Relaxed structures from a DFT study of H2O adsorbed on α-cristobalite SiO2(101) with 4.9 F per nm²

They can include metastable forms and reference structures, such as a clean host or a free molecule. Learned potentials proposed many of the starting structures, and made any amorphous part.

A slab (F8H10O57Si32), relaxed in r2SCAN+rVV10 with the first 40 atoms held:
107
Lattice="12.8567 0 0 -2.0524 12.6918 0 0 0 25" pbc="T T F"
H 7.08 2.814 5
H 3.353 5.987 5
H -0.375 9.16 5
H 8.755 12.333 5
H 1.73 0.184 5.474
H 10.859 3.357 5.474
H 7.132 6.53 5.474
H 3.405 9.703 5.474
O 5.86 1.102 6.332
O 2.133 4.275 6.332
O 11.262 7.448 6.332
O 7.535 10.621 6.332
Si 6.589 2.542 6.355
Si 2.862 5.715 6.355
Si -0.866 8.888 6.355
Si 8.264 12.061 6.355
Si 2.254 0.294 6.843
O 9.267 0.518 6.773
Si 11.383 3.467 6.843
O 5.539 3.691 6.773
Si 7.656 6.64 6.843
O 1.812 6.864 6.773
Si 3.929 9.813 6.843
O 10.941 10.037 6.773
O 0 2.816 6.898
O 9.129 5.989 6.898
O 5.402 9.162 6.898
O 1.675 12.335 6.898
Si 5.232 0.017 7.345
O 2.383 1.84 7.29
Si 1.505 3.19 7.345
O 11.512 5.013 7.29
Si 10.634 6.363 7.345
O 7.785 8.186 7.29
Si 6.907 9.536 7.345
O 4.058 11.358 7.29
O 7.806 2.577 7.414
O 4.078 5.75 7.414
O 0.351 8.923 7.414
O 9.48 12.096 7.414
Si 9.102 1.718 7.844
Si 5.376 4.891 7.845
Si 1.649 8.064 7.845
Si 10.778 11.238 7.846
O 10.408 2.671 7.867
O 6.68 5.846 7.866
O 2.953 9.02 7.866
O -0.773 12.191 7.865
O 5.274 0.651 8.832
O 1.539 3.813 8.836
O 10.657 6.998 8.833
O 6.942 10.169 8.83
O 8.886 1.127 9.331
O 5.178 4.294 9.331
O 1.454 7.465 9.329
O 10.578 10.648 9.332
Si 4.766 0.353 10.332
O 0.341 2.036 10.328
Si 1.022 3.498 10.332
O 9.422 5.233 10.297
Si 10.13 6.687 10.327
O 5.695 8.423 10.318
Si 6.43 9.861 10.327
O 2.02 11.588 10.335
O 11.032 0.629 10.785
Si 9.555 1.259 10.797
O 3.702 1.478 10.778
Si 5.813 4.429 10.813
O -0.049 4.622 10.772
Si 2.083 7.589 10.813
O 9.059 7.796 10.793
O -0.139 10.139 10.806
Si -1.632 10.753 10.811
O 5.372 10.999 10.769
O 7.286 3.772 10.852
O 3.562 6.942 10.852
O 5.954 5.977 11.249
Si 12.518 0.947 11.311
O 9.673 2.8 11.26
Si 8.789 4.141 11.292
Si 5.064 7.313 11.298
O 2.226 9.134 11.262
Si 1.352 10.482 11.295
O -1.52 12.29 11.293
O 6.008 0.417 11.366
O 2.255 3.57 11.371
O 11.367 6.718 11.363
O 7.666 9.91 11.357
O 8.62 0.445 11.835
Si 3.542 2.711 11.809
O 4.855 3.637 11.836
Si -0.199 5.861 11.797
O 1.117 6.786 11.819
Si 8.946 9.048 11.819
O 10.318 9.879 11.803
Si 5.234 12.232 11.795
F 12.515 1.571 12.755
F 8.803 4.724 12.753
F 5.073 7.885 12.763
F 1.338 11.047 12.763
F -0.416 5.314 13.249
F 3.319 2.155 13.258
F 8.711 8.502 13.268
F 5.028 11.692 13.254
O 8.837 11.784 13.407
H 7.964 12.177 13.507
H 9.229 11.822 14.284

A slab (F8H10O57Si32), relaxed in r2SCAN+rVV10 with the first 40 atoms held:
107
Lattice="12.8567 0 0 -2.0524 12.6918 0 0 0 25" pbc="T T F"
H 7.08 2.814 5
H 3.353 5.987 5
H -0.375 9.16 5
H 8.755 12.333 5
H 1.73 0.184 5.474
H 10.859 3.357 5.474
H 7.132 6.53 5.474
H 3.405 9.703 5.474
O 5.86 1.102 6.332
O 2.133 4.275 6.332
O 11.262 7.448 6.332
O 7.535 10.621 6.332
Si 6.589 2.542 6.355
Si 2.862 5.715 6.355
Si -0.866 8.888 6.355
Si 8.264 12.061 6.355
Si 2.254 0.294 6.843
O 9.267 0.518 6.773
Si 11.383 3.467 6.843
O 5.539 3.691 6.773
Si 7.656 6.64 6.843
O 1.812 6.864 6.773
Si 3.929 9.813 6.843
O 10.941 10.037 6.773
O 0 2.816 6.898
O 9.129 5.989 6.898
O 5.402 9.162 6.898
O 1.675 12.335 6.898
Si 5.232 0.017 7.345
O 2.383 1.84 7.29
Si 1.505 3.19 7.345
O 11.512 5.013 7.29
Si 10.634 6.363 7.345
O 7.785 8.186 7.29
Si 6.907 9.536 7.345
O 4.058 11.358 7.29
O 7.806 2.577 7.414
O 4.078 5.75 7.414
O 0.351 8.923 7.414
O 9.48 12.096 7.414
Si 9.104 1.718 7.845
Si 5.376 4.892 7.846
Si 1.648 8.064 7.844
Si 10.778 11.237 7.845
O 10.407 2.674 7.866
O 6.681 5.846 7.865
O 2.953 9.017 7.867
O -0.775 12.192 7.866
O 5.255 0.652 8.833
O 1.54 3.822 8.83
O 10.675 6.997 8.832
O 6.941 10.16 8.835
O 8.908 1.119 9.329
O 5.175 4.302 9.331
O 1.432 7.474 9.331
O 10.58 10.64 9.331
Si 4.728 0.342 10.327
O 0.292 2.077 10.318
Si 1.028 3.515 10.327
O 9.474 5.242 10.335
Si 10.168 6.699 10.332
O 5.742 8.382 10.327
Si 6.423 9.844 10.331
O 1.967 11.58 10.297
Si 9.538 1.243 10.813
O 3.657 1.451 10.792
O 7.315 3.792 10.806
Si 5.822 4.407 10.811
O -0.031 4.653 10.768
O 3.577 6.975 10.787
Si 2.1 7.605 10.797
O 9.104 7.824 10.778
Si -1.643 10.775 10.813
O 5.353 10.968 10.771
O 11.016 0.596 10.852
O -0.17 10.118 10.852
O -1.501 12.323 11.249
Si 12.518 0.967 11.298
O 9.68 2.788 11.262
Si 8.806 4.136 11.294
O 5.935 5.945 11.291
Si 5.064 7.294 11.311
O 2.218 9.146 11.26
Si 1.333 10.487 11.292
O 5.964 0.372 11.364
O 2.263 3.564 11.357
O 11.409 6.762 11.366
O 7.656 9.916 11.371
O 8.571 0.441 11.819
Si 3.543 2.703 11.819
O 4.915 3.534 11.803
Si -0.169 5.886 11.794
O 1.164 6.79 11.835
Si 8.943 9.056 11.809
O 10.256 9.983 11.836
Si 5.203 12.207 11.797
F 12.527 1.539 12.763
F 8.792 4.701 12.763
F 5.062 7.917 12.755
F 1.347 11.07 12.752
F 4.986 11.66 13.249
F 3.308 2.157 13.268
F -0.375 5.345 13.253
F 8.721 8.501 13.258
O 3.43 5.435 13.407
H 2.558 5.831 13.505
H 3.812 5.456 14.289

A slab (F8H10O57Si32), relaxed in r2SCAN+rVV10 with the first 40 atoms held:
107
Lattice="12.8567 0 0 -2.0524 12.6918 0 0 0 25" pbc="T T F"
H 7.08 2.814 5
H 3.353 5.987 5
H -0.375 9.16 5
H 8.755 12.333 5
H 1.73 0.184 5.474
H 10.859 3.357 5.474
H 7.132 6.53 5.474
H 3.405 9.703 5.474
O 5.86 1.102 6.332
O 2.133 4.275 6.332
O 11.262 7.448 6.332
O 7.535 10.621 6.332
Si 6.589 2.542 6.355
Si 2.862 5.715 6.355
Si -0.866 8.888 6.355
Si 8.264 12.061 6.355
Si 2.254 0.294 6.843
O 9.267 0.518 6.773
Si 11.383 3.467 6.843
O 5.539 3.691 6.773
Si 7.656 6.64 6.843
O 1.812 6.864 6.773
Si 3.929 9.813 6.843
O 10.941 10.037 6.773
O 0 2.816 6.898
O 9.129 5.989 6.898
O 5.402 9.162 6.898
O 1.675 12.335 6.898
Si 5.232 0.017 7.345
O 2.383 1.84 7.29
Si 1.505 3.19 7.345
O 11.512 5.013 7.29
Si 10.634 6.363 7.345
O 7.785 8.186 7.29
Si 6.907 9.536 7.345
O 4.058 11.358 7.29
O 7.806 2.577 7.414
O 4.078 5.75 7.414
O 0.351 8.923 7.414
O 9.48 12.096 7.414
Si 9.104 1.719 7.845
Si 5.376 4.892 7.844
Si 1.649 8.065 7.843
Si 10.781 11.234 7.85
O 10.407 2.674 7.865
O 6.68 5.846 7.866
O 2.953 9.019 7.865
O -0.777 12.196 7.862
O 5.264 0.655 8.829
O 1.534 3.825 8.832
O 10.657 6.991 8.834
O 6.93 10.167 8.833
O 8.897 1.131 9.332
O 5.17 4.303 9.332
O 1.443 7.468 9.327
O 10.616 10.611 9.326
Si 4.676 0.405 10.308
O 0.135 2.206 10.329
Si 0.945 3.601 10.315
O 9.319 5.335 10.344
Si 10.081 6.761 10.323
O 5.582 8.493 10.315
Si 6.346 9.918 10.316
O 1.85 11.678 10.3
O 3.646 1.586 10.692
O -0.057 4.805 10.692
O 9.053 7.944 10.701
O 5.314 11.098 10.699
Si 9.48 1.309 10.829
Si 5.76 4.48 10.827
Si 2.041 7.657 10.817
Si -1.678 10.84 10.833
O 10.942 0.64 10.937
O 7.225 3.814 10.925
O 3.499 6.974 10.919
O -0.215 10.173 10.992
O -1.529 12.425 11.09
O 9.633 2.869 11.222
O 5.91 6.038 11.222
O 2.21 9.221 11.181
Si 12.463 1.028 11.287
Si 8.736 4.2 11.325
Si 5.009 7.366 11.312
Si 1.312 10.547 11.312
O 5.868 0.426 11.395
O 2.146 3.603 11.395
O 11.284 6.804 11.397
O 7.538 9.949 11.4
O 8.472 0.558 11.835
Si 3.466 2.767 11.778
O 4.755 3.727 11.837
Si -0.25 5.975 11.788
O 1.035 6.939 11.848
Si 8.873 9.133 11.784
O 10.138 10.118 11.82
Si 5.137 12.282 11.783
F 12.56 1.522 12.782
F 8.79 4.741 12.799
F 5.065 7.927 12.779
F 1.492 11.099 12.779
F 3.268 2.139 13.203
F -0.443 5.341 13.208
F 8.69 8.512 13.211
F 4.943 11.668 13.212
O -1.046 11.602 13.927
H -0.109 11.719 14.106
H -1.46 12.4 14.268

A slab (F8H10O57Si32), relaxed in r2SCAN+rVV10 with the first 40 atoms held:
107
Lattice="12.8567 0 0 -2.0524 12.6918 0 0 0 25" pbc="T T F"
H 7.08 2.814 5
H 3.353 5.987 5
H -0.375 9.16 5
H 8.755 12.333 5
H 1.73 0.184 5.474
H 10.859 3.357 5.474
H 7.132 6.53 5.474
H 3.405 9.703 5.474
O 5.86 1.102 6.332
O 2.133 4.275 6.332
O 11.262 7.448 6.332
O 7.535 10.621 6.332
Si 6.589 2.542 6.355
Si 2.862 5.715 6.355
Si -0.866 8.888 6.355
Si 8.264 12.061 6.355
Si 2.254 0.294 6.843
O 9.267 0.518 6.773
Si 11.383 3.467 6.843
O 5.539 3.691 6.773
Si 7.656 6.64 6.843
O 1.812 6.864 6.773
Si 3.929 9.813 6.843
O 10.941 10.037 6.773
O 0 2.816 6.898
O 9.129 5.989 6.898
O 5.402 9.162 6.898
O 1.675 12.335 6.898
Si 5.232 0.017 7.345
O 2.383 1.84 7.29
Si 1.505 3.19 7.345
O 11.512 5.013 7.29
Si 10.634 6.363 7.345
O 7.785 8.186 7.29
Si 6.907 9.536 7.345
O 4.058 11.358 7.29
O 7.806 2.577 7.414
O 4.078 5.75 7.414
O 0.351 8.923 7.414
O 9.48 12.096 7.414
Si 9.104 1.719 7.846
Si 5.375 4.891 7.844
Si 1.649 8.064 7.845
Si 10.778 11.238 7.845
O 10.409 2.672 7.865
O 6.68 5.845 7.867
O 2.953 9.019 7.866
O -0.775 12.193 7.866
O 5.267 0.649 8.83
O 1.546 3.824 8.832
O 10.667 6.986 8.836
O 6.93 10.171 8.833
O 8.902 1.128 9.331
O 5.159 4.301 9.331
O 1.45 7.467 9.331
O 10.583 10.639 9.329
Si 4.753 0.342 10.326
O 0.34 2.071 10.333
Si 1.036 3.526 10.331
O 9.467 5.212 10.331
Si 10.149 6.673 10.332
O 5.693 8.408 10.298
Si 6.402 9.862 10.327
O 1.965 11.596 10.316
O 11.04 0.618 10.809
Si 9.548 1.234 10.811
O 3.694 1.48 10.766
O 7.302 3.801 10.788
Si 5.825 4.432 10.797
O -0.027 4.653 10.776
Si 2.084 7.602 10.813
O 9.08 7.798 10.771
Si -1.645 10.763 10.813
O 5.331 10.971 10.792
O 3.557 6.946 10.852
O -0.167 10.115 10.853
O 2.225 9.15 11.249
Si 12.532 0.964 11.294
O 9.661 2.773 11.29
Si 8.789 4.12 11.312
O 5.945 5.974 11.259
Si 5.061 7.315 11.292
Si 1.335 10.487 11.297
O -1.502 12.309 11.26
O 5.987 0.391 11.357
O 2.275 3.587 11.367
O 11.383 6.745 11.372
O 7.638 9.893 11.364
O 8.639 0.363 11.804
Si 3.556 2.713 11.793
O 4.887 3.619 11.834
Si -0.187 5.884 11.808
O 1.126 6.811 11.836
Si 8.929 9.036 11.797
O 10.245 9.962 11.819
Si 5.216 12.223 11.82
F 12.519 1.529 12.762
F 8.786 4.738 12.758
F 5.075 7.897 12.753
F 1.345 11.059 12.762
F 8.712 8.489 13.249
F 3.352 2.17 13.252
F -0.409 5.328 13.256
F 4.981 11.675 13.268
O 7.136 2.249 13.41
H 6.265 2.646 13.505
H 7.519 2.277 14.292
